Relaxed structures: MgNb2S4

One point defect at a time was put into MgNb2S4: Nb-on-Mg antisite; H interstitial. The perfect cell has 28 atoms. Its lattice was held, and the atoms relaxed.

A neutral Nb-on-Mg antisite in MgNb2S4 (Pnnm), 28-atom cell, spin-polarized, relaxed in r2SCAN:
{"group": "C2/m", "cell": {"a": 11.605, "b": 6.772, "c": 12.897, "beta": 90.0}, "sites": [["Mg", "2b", 0, 0.5, 0], ["Mg", "4f", 0.25, 0.25, 0.5], ["Nb", "2a", 0, 0, 0], ["Nb", "4i", 0.0046, 0, 0.2518], ["Nb", "4i", 0.006, 0.5, 0.2494], ["Nb", "8j", 0.2451, 0.2517, 0.7526], ["S", "4i", 0.1609, 0.5, 0.6278], ["S", "4i", 0.1625, 0.5, 0.8727], ["S", "4i", 0.1626, 0, 0.8717], ["S", "4i", 0.1629, 0, 0.6277], ["S", "8j", 0.0876, 0.2507, 0.3704], ["S", "8j", 0.0887, 0.2435, 0.1264]]}

A neutral Nb-on-Mg antisite in MgNb2S4 (Pnnm), 28-atom cell, spin-polarized, relaxed in PBEsol:
{"group": "C2/m", "cell": {"a": 11.477, "b": 6.693, "c": 12.862, "beta": 90.0}, "sites": [["Mg", "2b", 0, 0.5, 0], ["Mg", "4f", 0.25, 0.25, 0.5], ["Nb", "2a", 0, 0, 0], ["Nb", "4i", 0.0048, 0, 0.2505], ["Nb", "4i", 0.0061, 0.5, 0.2479], ["Nb", "8j", 0.2449, 0.2516, 0.753], ["S", "4i", 0.16, 0.5, 0.6291], ["S", "4i", 0.1622, 0, 0.6291], ["S", "4i", 0.1627, 0, 0.8732], ["S", "4i", 0.1635, 0.5, 0.8734], ["S", "8j", 0.0871, 0.2509, 0.3695], ["S", "8j", 0.0895, 0.2427, 0.1256]]}

A neutral H interstitial in MgNb2S4 (Pnnm), 28-atom cell, relaxed in r2SCAN:
29
Lattice="-5.8025 0 -3.3859 5.8025 0 -3.3859 0 -12.8967 0" pbc="T T T"
S 0.946 -11.302 -5.075
Nb 2.877 -9.746 -5.075
S 0.932 -8.156 -5.078
Mg 2.841 -6.547 -5.082
S -1.059 -4.877 -5.103
Nb 2.78 -3.258 -5.054
S -1.059 -1.672 -5.103
Mg 5.74 -12.894 -3.386
S -1.973 -11.289 -3.386
S 3.831 -11.29 -3.386
Nb -0.02 -9.698 -3.386
Nb 5.781 -9.701 -3.386
S -1.955 -8.141 -3.386
S 3.847 -8.148 -3.386
S -4.003 -4.901 -3.386
S 1.825 -4.891 -3.386
H -2.045 -3.264 -3.386
Nb -0.09 -3.309 -3.386
Nb 5.687 -3.31 -3.386
S -3.998 -1.696 -3.386
S 1.831 -1.689 -3.386
Mg -0.082 -0.011 -3.386
S 0.946 -11.302 -1.697
Nb 2.877 -9.746 -1.697
S 0.932 -8.156 -1.694
Mg 2.841 -6.547 -1.69
S -1.059 -4.877 -1.668
Nb 2.78 -3.258 -1.718
S -1.059 -1.672 -1.669

A neutral H interstitial in MgNb2S4 (Pnnm), 28-atom cell, relaxed in PBEsol:
29
Lattice="-5.7385 0 -3.3466 5.7385 0 -3.3466 0 -12.8623 0" pbc="T T T"
S 0.948 -11.263 -5.015
Nb 2.849 -9.712 -5.016
S 0.914 -8.134 -5.019
Mg 2.812 -6.531 -5.022
S -1.041 -4.861 -5.041
Nb 2.746 -3.258 -4.996
S -1.061 -1.68 -5.042
Mg 5.678 -12.858 -3.347
S -1.958 -11.257 -3.347
S 3.782 -11.258 -3.347
Nb -0.016 -9.679 -3.347
Nb 5.721 -9.682 -3.347
S -1.92 -8.127 -3.347
S 3.819 -8.134 -3.347
S -3.97 -4.877 -3.347
S 1.793 -4.872 -3.347
H -2.03 -3.264 -3.347
Nb -0.092 -3.292 -3.347
Nb 5.62 -3.295 -3.347
S -3.946 -1.694 -3.347
S 1.818 -1.683 -3.347
Mg -0.081 -0.01 -3.347
S 0.948 -11.263 -1.678
Nb 2.849 -9.712 -1.677
S 0.914 -8.134 -1.674
Mg 2.812 -6.531 -1.671
S -1.041 -4.861 -1.652
Nb 2.746 -3.258 -1.697
S -1.061 -1.68 -1.651
